Relaxed surfaces of Ni3Si4 (C2/m)

Miller indices refer to the conventional cell with roughly a = 10.8 Å, b = 3.6 Å, c = 4.6 Å, beta = 105.0°. A slab's termination, or an adsorbate's site, needn't be the most stable one. Unless it was free, the lattice is the bulk crystal's, which may come from another functional.

A (110) slab (9 Ni and 12 Si atoms), relaxed in RPBE:
21
Lattice="4.7208 0 0 -1.3208 5.6052 0 0 0 23.9038" pbc="T T F"
Si -0.19 2.379 7.512
Ni 2.193 2.456 7.71
Si 1.016 4.439 8.064
Ni 3.427 4.358 8.556
Si 3.408 0.774 9.022
Ni 0.971 0.937 9.183
Si 2.014 3.098 10.042
Si 0.026 4.488 10.506
Ni 2.428 1.025 11.167
Si 0.01 1.428 11.313
Ni 3.4 3.214 11.952
Si 2.069 5.001 12.59
Ni -0.348 5.403 12.737
Si 2.053 1.941 13.397
Si 0.065 3.33 13.862
Ni 1.109 5.492 14.72
Si -0.008 0.049 14.881
Ni 3.373 2.07 15.348
Si 1.063 1.989 15.84
Ni -0.113 3.972 16.194
Si 2.269 4.049 16.391

A (110) slab with H added as an adsorbate (1 H, 18 Ni and 24 Si atoms), relaxed in RPBE with the first 28 atoms held:
43
Lattice="3.4 5.6052 0 -6.0415 5.6052 0 0 0 23.9038" pbc="T T F"
Si -0.19 2.379 6.262
Si -1.51 7.984 6.262
Ni -2.528 2.456 6.46
Ni -3.849 8.061 6.46
Si -3.704 4.439 6.814
Si 1.016 4.439 6.814
Ni -1.294 4.358 7.306
Ni -2.615 9.964 7.306
Si -2.633 6.379 7.772
Si 2.088 6.379 7.772
Ni -5.071 6.542 7.933
Ni -0.35 6.542 7.933
Si -2.707 3.098 8.792
Si -4.027 8.703 8.792
Si -4.695 4.488 9.256
Si 0.026 4.488 9.256
Ni -3.614 6.63 9.917
Ni 1.107 6.63 9.917
Si 0.01 1.428 10.063
Si -1.31 7.033 10.063
Ni -1.321 3.214 10.702
Ni -2.642 8.819 10.702
Si -2.652 5.001 11.34
Si 2.069 5.001 11.34
Ni -5.069 5.403 11.487
Ni -0.348 5.403 11.487
Si -3.988 7.546 12.147
Si 0.733 7.546 12.147
Si 0.09 3.3 12.622
Si -1.273 8.929 12.605
Ni -3.601 5.479 13.466
Ni 1.125 5.494 13.463
Si 0.027 0.124 13.634
Si -1.321 5.618 13.63
Ni -1.325 2.049 14.121
Ni -2.691 7.637 14.116
Si -0.258 7.577 14.551
Ni -0.105 3.938 14.899
Si 2.24 3.946 14.917
Ni -1.441 9.56 14.904
Si 1.052 1.801 15.088
Si -2.445 4.021 15.147
H -4.924 6.855 16.488

A (110) slab with H added as an adsorbate (1 H, 18 Ni and 24 Si atoms), relaxed in RPBE with the first 28 atoms held:
43
Lattice="3.4 5.6052 0 -6.0415 5.6052 0 0 0 23.9038" pbc="T T F"
Si -0.19 2.379 6.262
Si -1.51 7.984 6.262
Ni -2.528 2.456 6.46
Ni -3.849 8.061 6.46
Si -3.704 4.439 6.814
Si 1.016 4.439 6.814
Ni -1.294 4.358 7.306
Ni -2.615 9.964 7.306
Si -2.633 6.379 7.772
Si 2.088 6.379 7.772
Ni -5.071 6.542 7.933
Ni -0.35 6.542 7.933
Si -2.707 3.098 8.792
Si -4.027 8.703 8.792
Si -4.695 4.488 9.256
Si 0.026 4.488 9.256
Ni -3.614 6.63 9.917
Ni 1.107 6.63 9.917
Si 0.01 1.428 10.063
Si -1.31 7.033 10.063
Ni -1.321 3.214 10.702
Ni -2.642 8.819 10.702
Si -2.652 5.001 11.34
Si 2.069 5.001 11.34
Ni -5.069 5.403 11.487
Ni -0.348 5.403 11.487
Si -3.988 7.546 12.147
Si 0.733 7.546 12.147
Si 0.059 3.306 12.61
Si -1.249 8.952 12.621
Ni -3.628 5.48 13.483
Ni 1.098 5.505 13.494
Si -0.016 0.101 13.554
Si -1.339 5.642 13.636
Ni -1.35 2.07 14.098
Ni -2.673 7.672 14.058
Si -0.263 7.598 14.576
Si 1.069 1.934 14.679
Ni -0.106 3.948 14.933
Si 2.261 4.036 14.994
Ni -1.44 9.57 15
Si -2.449 4.048 15.156
H -2.755 9.961 16.192

A (110) slab (18 Ni and 24 Si atoms), relaxed in RPBE with the first 28 atoms held:
42
Lattice="3.4 5.6052 0 -6.0415 5.6052 0 0 0 23.9038" pbc="T T F"
Si -0.19 2.379 6.262
Si -1.51 7.984 6.262
Ni -2.528 2.456 6.46
Ni -3.849 8.061 6.46
Si -3.704 4.439 6.814
Si 1.016 4.439 6.814
Ni -1.294 4.358 7.306
Ni -2.615 9.964 7.306
Si -2.633 6.379 7.772
Si 2.088 6.379 7.772
Ni -5.071 6.542 7.933
Ni -0.35 6.542 7.933
Si -2.707 3.098 8.792
Si -4.027 8.703 8.792
Si -4.695 4.488 9.256
Si 0.026 4.488 9.256
Ni -3.614 6.63 9.917
Ni 1.107 6.63 9.917
Si 0.01 1.428 10.063
Si -1.31 7.033 10.063
Ni -1.321 3.214 10.702
Ni -2.642 8.819 10.702
Si -2.652 5.001 11.34
Si 2.069 5.001 11.34
Ni -5.069 5.403 11.487
Ni -0.348 5.403 11.487
Si -3.988 7.546 12.147
Si 0.733 7.546 12.147
Si 0.067 3.327 12.608
Si -1.257 8.933 12.609
Ni -3.611 5.495 13.473
Ni 1.108 5.489 13.472
Si -0.009 0.052 13.627
Si -1.327 5.654 13.63
Ni -1.348 2.069 14.097
Ni -2.669 7.676 14.1
Si 1.061 1.984 14.596
Si -0.26 7.596 14.591
Ni -0.114 3.968 14.942
Ni -1.437 9.58 14.942
Si 2.267 4.05 15.133
Si -2.453 4.051 15.138

A (110) slab with S added as an adsorbate (18 Ni, 1 S and 24 Si atoms), relaxed in RPBE with the first 28 atoms held:
43
Lattice="3.4 5.6052 0 -6.0415 5.6052 0 0 0 23.9038" pbc="T T F"
Si -0.19 2.379 6.262
Si -1.51 7.984 6.262
Ni -2.528 2.456 6.46
Ni -3.849 8.061 6.46
Si -3.704 4.439 6.814
Si 1.016 4.439 6.814
Ni -1.294 4.358 7.306
Ni -2.615 9.964 7.306
Si -2.633 6.379 7.772
Si 2.088 6.379 7.772
Ni -5.071 6.542 7.933
Ni -0.35 6.542 7.933
Si -2.707 3.098 8.792
Si -4.027 8.703 8.792
Si -4.695 4.488 9.256
Si 0.026 4.488 9.256
Ni -3.614 6.63 9.917
Ni 1.107 6.63 9.917
Si 0.01 1.428 10.063
Si -1.31 7.033 10.063
Ni -1.321 3.214 10.702
Ni -2.642 8.819 10.702
Si -2.652 5.001 11.34
Si 2.069 5.001 11.34
Ni -5.069 5.403 11.487
Ni -0.348 5.403 11.487
Si -3.988 7.546 12.147
Si 0.733 7.546 12.147
Si 0.041 3.293 12.592
Si -1.255 8.954 12.637
Ni -3.638 5.465 13.488
Ni 1.101 5.473 13.503
Si -0.019 0.022 13.589
Si -1.354 5.623 13.636
Ni -1.342 2.024 14.092
Ni -2.682 7.699 14.074
Si -0.24 7.553 14.541
Si 1.054 1.927 14.602
Ni -0.156 3.934 14.885
Si 2.183 4.032 15.142
Ni -1.37 9.53 15.086
Si -2.45 4.014 15.159
S -2.698 9.856 16.876

A (110) slab with S added as an adsorbate (18 Ni, 1 S and 24 Si atoms), relaxed in RPBE with the first 28 atoms held:
43
Lattice="3.4 5.6052 0 -6.0415 5.6052 0 0 0 23.9038" pbc="T T F"
Si -0.19 2.379 6.262
Si -1.51 7.984 6.262
Ni -2.528 2.456 6.46
Ni -3.849 8.061 6.46
Si -3.704 4.439 6.814
Si 1.016 4.439 6.814
Ni -1.294 4.358 7.306
Ni -2.615 9.964 7.306
Si -2.633 6.379 7.772
Si 2.088 6.379 7.772
Ni -5.071 6.542 7.933
Ni -0.35 6.542 7.933
Si -2.707 3.098 8.792
Si -4.027 8.703 8.792
Si -4.695 4.488 9.256
Si 0.026 4.488 9.256
Ni -3.614 6.63 9.917
Ni 1.107 6.63 9.917
Si 0.01 1.428 10.063
Si -1.31 7.033 10.063
Ni -1.321 3.214 10.702
Ni -2.642 8.819 10.702
Si -2.652 5.001 11.34
Si 2.069 5.001 11.34
Ni -5.069 5.403 11.487
Ni -0.348 5.403 11.487
Si -3.988 7.546 12.147
Si 0.733 7.546 12.147
Si -1.222 8.913 12.649
Si 0.001 3.345 12.652
Ni -3.632 5.454 13.491
Ni 1.112 5.541 13.462
Si -1.364 5.772 13.464
Si -0.002 0.03 13.683
Ni -2.683 7.66 14.081
Ni -1.45 2.094 14.236
Si 1.034 2.035 14.536
Ni -0.087 4.013 14.964
Ni -1.359 9.444 14.967
Si -2.449 4.116 15.094
Si -0.361 7.267 15.084
Si 2.341 4.004 15.174
S -1.008 5.489 16.484

A (20-1) slab (6 Ni and 8 Si atoms), relaxed in RPBE:
14
Lattice="3.661 0 0 1.8305 6.2951 0 0 0 21.6408" pbc="T T F"
Si 1.831 1.541 7.311
Si 1.831 3.994 8.179
Ni 3.661 0.137 8.336
Ni 3.661 2.545 8.766
Ni 3.662 4.994 9.281
Si 1.831 1.025 9.676
Si 1.831 5.453 10.701
Si 3.661 3.392 10.939
Si 1.83 1.524 11.965
Ni 1.83 3.851 12.36
Ni 3.661 0.005 12.874
Ni 3.661 2.413 13.305
Si 3.66 4.85 13.461
Si 1.83 1.009 14.329

A (20-1) slab with H added as an adsorbate (1 H, 12 Ni and 16 Si atoms), relaxed in RPBE with the first 16 atoms held:
29
Lattice="1.8305 6.2951 0 -7.3219 0 0 0 0 21.6408" pbc="T T F"
Si -5.491 1.541 6.061
Si -1.83 1.541 6.061
Si -5.491 3.994 6.929
Si -1.83 3.994 6.929
Ni -3.661 0.137 7.086
Ni 0 0.137 7.086
Ni -3.661 2.545 7.516
Ni 0 2.545 7.516
Ni -3.66 4.994 8.031
Ni 0.001 4.994 8.031
Si -5.491 1.025 8.426
Si -1.83 1.025 8.426
Si -5.491 5.453 9.451
Si -1.83 5.453 9.451
Si -3.661 3.392 9.689
Si 0 3.392 9.689
Si -5.493 1.521 10.709
Si -1.825 1.49 10.727
Ni -5.491 3.844 11.109
Ni -1.83 3.825 11.108
Ni -5.468 6.283 11.643
Ni -1.852 6.27 11.646
Ni -3.68 2.371 12.024
Ni 0.023 2.384 12.029
Si 0.003 4.818 12.235
Si -3.661 4.778 12.267
Si -5.49 0.838 13.031
Si -1.828 0.974 13.099
H -5.491 1.078 14.515

A (20-1) slab with H added as an adsorbate (1 H, 12 Ni and 16 Si atoms), relaxed in RPBE with the first 16 atoms held:
29
Lattice="1.8305 6.2951 0 -7.3219 0 0 0 0 21.6408" pbc="T T F"
Si -5.491 1.541 6.061
Si -1.83 1.541 6.061
Si -5.491 3.994 6.929
Si -1.83 3.994 6.929
Ni -3.661 0.137 7.086
Ni 0 0.137 7.086
Ni -3.661 2.545 7.516
Ni 0 2.545 7.516
Ni -3.66 4.994 8.031
Ni 0.001 4.994 8.031
Si -5.491 1.025 8.426
Si -1.83 1.025 8.426
Si -5.491 5.453 9.451
Si -1.83 5.453 9.451
Si -3.661 3.392 9.689
Si 0 3.392 9.689
Si -5.523 1.504 10.728
Si -1.798 1.509 10.73
Ni -5.502 3.824 11.084
Ni -1.82 3.816 11.077
Ni -1.832 6.239 11.66
Ni -5.488 6.284 11.654
Ni -3.665 2.375 12.05
Ni 0.004 2.404 12.236
Si -3.662 4.804 12.213
Si 0.004 4.838 12.27
Si -5.455 0.959 13.097
Si -1.864 0.953 13.104
H -0.001 3.688 13.423

A (20-1) slab with S added as an adsorbate (12 Ni, 1 S and 16 Si atoms), relaxed in RPBE with the first 16 atoms held:
29
Lattice="1.8305 6.2951 0 -7.3219 0 0 0 0 21.6408" pbc="T T F"
Si -5.491 1.541 6.061
Si -1.83 1.541 6.061
Si -5.491 3.994 6.929
Si -1.83 3.994 6.929
Ni -3.661 0.137 7.086
Ni 0 0.137 7.086
Ni -3.661 2.545 7.516
Ni 0 2.545 7.516
Ni -3.66 4.994 8.031
Ni 0.001 4.994 8.031
Si -5.491 1.025 8.426
Si -1.83 1.025 8.426
Si -5.491 5.453 9.451
Si -1.83 5.453 9.451
Si -3.661 3.392 9.689
Si 0 3.392 9.689
Si -1.843 1.448 10.74
Si -5.462 1.593 10.695
Ni -1.827 3.828 11.119
Ni -5.494 3.884 11.127
Ni -3.652 0.035 11.589
Ni -0.018 0.029 11.593
Ni 0.03 2.421 12.102
Ni -3.69 2.446 12.199
Si -3.664 4.876 12.222
Si 0.001 4.828 12.321
Si -5.501 0.967 13.025
Si -1.818 1.481 13.198
S 0.042 5.82 14.276

A (20-1) slab with S added as an adsorbate (12 Ni, 1 S and 16 Si atoms), relaxed in RPBE with the first 16 atoms held:
29
Lattice="1.8305 6.2951 0 -7.3219 0 0 0 0 21.6408" pbc="T T F"
Si -5.491 1.541 6.061
Si -1.83 1.541 6.061
Si -5.491 3.994 6.929
Si -1.83 3.994 6.929
Ni -3.661 0.137 7.086
Ni 0 0.137 7.086
Ni -3.661 2.545 7.516
Ni 0 2.545 7.516
Ni -3.66 4.994 8.031
Ni 0.001 4.994 8.031
Si -5.491 1.025 8.426
Si -1.83 1.025 8.426
Si -5.491 5.453 9.451
Si -1.83 5.453 9.451
Si -3.661 3.392 9.689
Si 0 3.392 9.689
Si -5.405 1.548 10.705
Si -1.901 1.538 10.727
Ni -5.422 3.838 11.124
Ni -1.895 3.858 11.129
Ni -3.675 0.037 11.615
Ni 1.821 6.262 11.634
Ni -0.008 2.4 11.964
Si -0.007 4.804 12.194
Ni -3.611 2.361 12.414
Si -3.66 4.957 12.431
Si -1.769 0.902 13.09
Si -5.58 1.118 13.084
S -3.627 3.764 14.158

A (20-1) slab (12 Ni and 16 Si atoms), relaxed in RPBE with the first 16 atoms held:
28
Lattice="1.8305 6.2951 0 -7.3219 0 0 0 0 21.6408" pbc="T T F"
Si -5.491 1.541 6.061
Si -1.83 1.541 6.061
Si -5.491 3.994 6.929
Si -1.83 3.994 6.929
Ni -3.661 0.137 7.086
Ni 0 0.137 7.086
Ni -3.661 2.545 7.516
Ni 0 2.545 7.516
Ni -3.66 4.994 8.031
Ni 0.001 4.994 8.031
Si -5.491 1.025 8.426
Si -1.83 1.025 8.426
Si -5.491 5.453 9.451
Si -1.83 5.453 9.451
Si -3.661 3.392 9.689
Si 0 3.392 9.689
Si -5.493 1.513 10.721
Si -1.829 1.512 10.721
Ni -5.493 3.842 11.109
Ni -1.831 3.84 11.109
Ni -5.489 6.29 11.624
Ni -1.827 6.287 11.627
Ni -3.664 2.4 12.058
Ni 0 2.403 12.066
Si -3.66 4.84 12.217
Si 0.002 4.838 12.223
Si -5.49 0.981 13.083
Si -1.828 0.981 13.085

A (100) slab (6 Ni and 8 Si atoms), relaxed in RPBE with the first 9 atoms held:
14
Lattice="3.661 0 0 0 4.7208 0 0 0 23.3884" pbc="T T F"
Si 0 2.088 6.114
Ni 1.83 3.322 6.429
Si 0 4.71 7.206
Si 1.83 2.081 8.327
Ni 1.83 4.38 8.715
Ni 0 1.099 9.463
Si 0 3.398 9.851
Si 1.83 0.702 11.038
Ni 0 2.079 11.738
Si 1.83 3.46 12.37
Si 0 0.827 13.734
Ni 0 3.17 13.927
Ni 1.83 4.614 14.712
Si 1.83 2.195 14.957

A (100) slab (6 Ni and 8 Si atoms), relaxed in RPBE with the first 9 atoms held:
14
Lattice="3.661 0 0 0 4.7208 0 0 0 23.3884" pbc="T T F"
Si 1.83 2.172 5.899
Ni 1.83 4.596 6.157
Ni 0 3.145 6.934
Si 0 0.81 7.145
Si 1.83 3.456 8.451
Ni 0 2.079 9.151
Si 1.83 0.702 9.851
Si 0 3.398 11.038
Ni 0 1.099 11.426
Ni 1.83 4.372 12.182
Si 1.83 2.071 12.565
Si 0 4.702 13.686
Ni 1.83 3.312 14.463
Si 0 2.079 14.778

A (100) slab with H added as an adsorbate (1 H, 12 Ni and 16 Si atoms), relaxed in RPBE with the first 18 atoms held:
29
Lattice="3.661 4.7208 0 -3.661 4.7208 0 0 0 23.3884" pbc="T T F"
Si -1.83 6.893 5.899
Si 1.83 6.893 5.899
Ni -1.83 4.596 6.157
Ni 1.83 4.596 6.157
Ni 0 3.145 6.934
Ni 0 7.866 6.934
Si 0 0.81 7.145
Si 0 5.531 7.145
Si -1.83 3.456 8.451
Si 1.83 3.456 8.451
Ni 0 2.079 9.151
Ni 0 6.8 9.151
Si -1.83 5.423 9.851
Si 1.83 5.423 9.851
Si 0 3.398 11.038
Si 0 8.119 11.038
Ni 0 1.099 11.426
Ni 0 5.82 11.426
Ni -1.841 4.376 12.199
Ni 1.841 4.376 12.199
Si -1.848 6.783 12.554
Si 1.848 6.783 12.554
Si 0 4.831 13.674
Si 0 9.404 13.742
Ni -1.683 3.269 14.446
Ni 1.683 3.269 14.446
Si 0 6.953 14.817
Si 0 1.875 15.171
H 0 1.39 16.605

A (100) slab with H added as an adsorbate (1 H, 12 Ni and 16 Si atoms), relaxed in RPBE with the first 18 atoms held:
29
Lattice="3.661 4.7208 0 -3.661 4.7208 0 0 0 23.3884" pbc="T T F"
Si 0 2.088 6.114
Si 0 6.809 6.114
Ni -1.83 3.322 6.429
Ni 1.83 3.322 6.429
Si 0 4.71 7.206
Si 0 9.43 7.206
Si -1.83 6.802 8.327
Si 1.83 6.802 8.327
Ni -1.83 4.38 8.715
Ni 1.83 4.38 8.715
Ni 0 1.099 9.463
Ni 0 5.82 9.463
Si 0 3.398 9.851
Si 0 8.119 9.851
Si -1.83 5.423 11.038
Si 1.83 5.423 11.038
Ni 0 2.079 11.738
Ni 0 6.8 11.738
Si -1.83 3.463 12.396
Si 1.831 3.454 12.355
Si 0.05 0.844 13.759
Si -0.05 5.565 13.759
Ni 0.043 3.158 13.945
Ni -0.043 7.879 13.945
Ni -1.83 4.558 14.695
Ni 1.831 4.643 14.661
Si 1.831 6.91 14.881
Si -1.83 6.907 15.141
H -1.83 6.718 16.643

A (100) slab (12 Ni and 16 Si atoms), relaxed in RPBE with the first 18 atoms held:
28
Lattice="3.661 4.7208 0 -3.661 4.7208 0 0 0 23.3884" pbc="T T F"
Si -1.83 6.893 5.899
Si 1.83 6.893 5.899
Ni -1.83 4.596 6.157
Ni 1.83 4.596 6.157
Ni 0 3.145 6.934
Ni 0 7.866 6.934
Si 0 0.81 7.145
Si 0 5.531 7.145
Si -1.83 3.456 8.451
Si 1.83 3.456 8.451
Ni 0 2.079 9.151
Ni 0 6.8 9.151
Si -1.83 5.423 9.851
Si 1.83 5.423 9.851
Si 0 3.398 11.038
Si 0 8.119 11.038
Ni 0 1.099 11.426
Ni 0 5.82 11.426
Ni -1.831 4.374 12.185
Ni 1.831 4.374 12.185
Si -1.831 6.79 12.564
Si 1.831 6.79 12.564
Si 0 4.723 13.685
Si 0 9.397 13.691
Ni -1.818 3.309 14.463
Ni 1.818 3.309 14.463
Si 0 2.061 14.76
Si 0 6.816 14.799

A (100) slab with S added as an adsorbate (12 Ni, 1 S and 16 Si atoms), relaxed in RPBE with the first 18 atoms held:
29
Lattice="3.661 4.7208 0 -3.661 4.7208 0 0 0 23.3884" pbc="T T F"
Si -1.83 6.893 5.899
Si 1.83 6.893 5.899
Ni -1.83 4.596 6.157
Ni 1.83 4.596 6.157
Ni 0 3.145 6.934
Ni 0 7.866 6.934
Si 0 0.81 7.145
Si 0 5.531 7.145
Si -1.83 3.456 8.451
Si 1.83 3.456 8.451
Ni 0 2.079 9.151
Ni 0 6.8 9.151
Si -1.83 5.423 9.851
Si 1.83 5.423 9.851
Si 0 3.398 11.038
Si 0 8.119 11.038
Ni 0 1.099 11.426
Ni 0 5.82 11.426
Ni -1.83 4.39 12.218
Ni 1.83 4.371 12.191
Si -1.83 6.803 12.512
Si 1.83 6.78 12.613
Si 0.061 4.737 13.712
Si 3.6 4.737 13.712
Ni -1.83 3.451 14.432
Ni 1.83 3.249 14.481
Si -0.068 2.067 14.942
Si 0.068 6.788 14.942
S 1.83 7.036 16.4

A (100) slab with S added as an adsorbate (12 Ni, 1 S and 16 Si atoms), relaxed in RPBE with the first 18 atoms held:
29
Lattice="3.661 4.7208 0 -3.661 4.7208 0 0 0 23.3884" pbc="T T F"
Si 0 2.088 6.114
Si 0 6.809 6.114
Ni -1.83 3.322 6.429
Ni 1.83 3.322 6.429
Si 0 4.71 7.206
Si 0 9.43 7.206
Si -1.83 6.802 8.327
Si 1.83 6.802 8.327
Ni -1.83 4.38 8.715
Ni 1.83 4.38 8.715
Ni 0 1.099 9.463
Ni 0 5.82 9.463
Si 0 3.398 9.851
Si 0 8.119 9.851
Si -1.83 5.423 11.038
Si 1.83 5.423 11.038
Ni 0 2.079 11.738
Ni 0 6.8 11.738
Si -1.831 3.48 12.441
Si 1.83 3.452 12.355
Si 0.064 0.805 13.729
Si -0.064 5.526 13.729
Ni 0.031 3.127 13.943
Ni -0.031 7.847 13.943
Ni 1.83 4.617 14.642
Ni -1.831 4.55 14.875
Si 1.83 6.875 14.952
Si -1.831 6.985 15.204
S -1.831 5.711 16.849
